Relaxed crystal structures

LiCr2Mo3O12 (P-1), relaxed in HSE06:
{"group": "P-1", "cell": {"a": 6.742, "b": 6.832, "c": 11.814, "alpha": 78.23, "beta": 85.65, "gamma": 77.72}, "sites": [["Li", "2i", 0.1747, 0.4411, 0.0796], ["Cr", "2i", 0.1964, 0.2267, 0.8732], ["Cr", "2i", 0.1926, 0.834, 0.481], ["Mo", "2i", 0.2538, 0.2931, 0.559], ["Mo", "2i", 0.2461, 0.9127, 0.143], ["Mo", "2i", 0.3072, 0.7052, 0.8202], ["O", "2i", 0.1033, 0.7347, 0.1151], ["O", "2i", 0.1165, 0.1331, 0.5047], ["O", "2i", 0.1634, 0.5134, 0.8946], ["O", "2i", 0.1848, 0.3036, 0.7037], ["O", "2i", 0.1817, 0.9628, 0.2776], ["O", "2i", 0.2, 0.1508, 0.0432], ["O", "2i", 0.2117, 0.5389, 0.4746], ["O", "2i", 0.2126, 0.9414, 0.8654], ["O", "2i", 0.2864, 0.7401, 0.6736], ["O", "2i", 0.4411, 0.3712, 0.1481], ["O", "2i", 0.4937, 0.1944, 0.8636], ["O", "2i", 0.4916, 0.8141, 0.4491]]}

CrBO3 (R-3c), relaxed in HSE06:
{"group": "R-3c", "cell": {"a": 4.568, "c": 14.298}, "sites": [["Cr", "6b", 0, 0, 0], ["B", "6a", 0, 0, 0.25], ["O", "18e", 0.3006, 0, 0.25]]}

ScCrO4 (I41/amd), relaxed in HSE06:
{"group": "I4_1/amd", "origin": 2, "cell": {"a": 6.78, "c": 6.034}, "sites": [["Sc", "4a", 0, 0.75, 0.125], ["Cr", "4b", 0, 0.25, 0.375], ["O", "16h", 0, 0.4395, 0.1965]]}

Ga2Cr(BO3)3 (C2/c), relaxed in HSE06:
{"group": "C2/c", "cell": {"a": 16.257, "b": 4.569, "c": 7.1, "beta": 102.21}, "sites": [["Cr", "4a", 0, 0, 0], ["Ga", "8f", 0.1668, 0.4997, 0.667], ["B", "4e", 0, 0.5006, 0.25], ["B", "8f", 0.1667, 0.0002, 0.4169], ["O", "4e", 0, 0.2003, 0.25], ["O", "8f", 0.0503, 0.3494, 0.6504], ["O", "8f", 0.1668, 0.3007, 0.4169], ["O", "8f", 0.2167, 0.8498, 0.3166], ["O", "8f", 0.1168, 0.8498, 0.5175]]}

Ag2CrO4 (Pnma), relaxed in HSE06:
{"group": "Pnma", "cell": {"a": 10.249, "b": 6.993, "c": 5.656}, "sites": [["Ag", "4a", 0, 0, 0], ["Ag", "4c", 0.1415, 0.25, 0.4873], ["Cr", "4c", 0.3188, 0.25, 0.9658], ["O", "4c", 0.1605, 0.25, 0.9094], ["O", "4c", 0.3464, 0.25, 0.2479], ["O", "8d", 0.385, 0.0601, 0.8475]]}

Mn2Cr(BO3)3 (C2/c), relaxed in HSE06:
{"group": "C2/c", "cell": {"a": 17.059, "b": 4.534, "c": 7.052, "beta": 102.16}, "sites": [["Cr", "4a", 0, 0, 0], ["Mn", "8f", 0.1632, 0.5014, 0.6657], ["B", "4e", 0, 0.5067, 0.25], ["B", "8f", 0.1632, -0.0128, 0.4139], ["O", "4e", 0, 0.2025, 0.25], ["O", "8f", 0.0462, 0.3439, 0.6463], ["O", "8f", 0.166, 0.291, 0.4161], ["O", "8f", 0.2088, 0.8314, 0.3107], ["O", "8f", 0.1154, 0.8432, 0.5196]]}

Mn2Cr(BO3)3 (C2/c), relaxed in HSE06:
{"group": "C2/c", "cell": {"a": 20.741, "b": 4.533, "c": 5.677, "beta": 93.97}, "sites": [["Cr", "4d", 0.25, 0.25, 0.5], ["Mn", "8f", 0.9163, 0.248, 0.1743], ["B", "4e", 0, 0.7336, 0.25], ["B", "8f", 0.8329, 0.7573, 0.1008], ["O", "4e", 0, 0.039, 0.25], ["O", "8f", 0.9495, 0.5843, 0.337], ["O", "8f", 0.8334, 0.4535, 0.0904], ["O", "8f", 0.7821, 0.9016, 0.1932], ["O", "8f", 0.8822, 0.9131, 1.0126]]}

Mn2Cr(BO3)3 (C2/c), relaxed in HSE06:
{"group": "C2/c", "cell": {"a": 8.101, "b": 4.531, "c": 14.575, "beta": 93.79}, "sites": [["Cr", "4a", 0, 0, 0], ["Mn", "8f", 0.3412, 0.0136, 0.1639], ["B", "4e", 0, 0.0312, 0.25], ["B", "8f", 0.676, 1.0005, 0.0815], ["O", "4e", 0, 0.7251, 0.25], ["O", "8f", 0.853, 0.1796, 0.2415], ["O", "8f", 0.6748, 0.3052, 0.0824], ["O", "8f", 0.8261, 0.8535, 0.083], ["O", "8f", 0.5322, 0.8474, 0.0797]]}
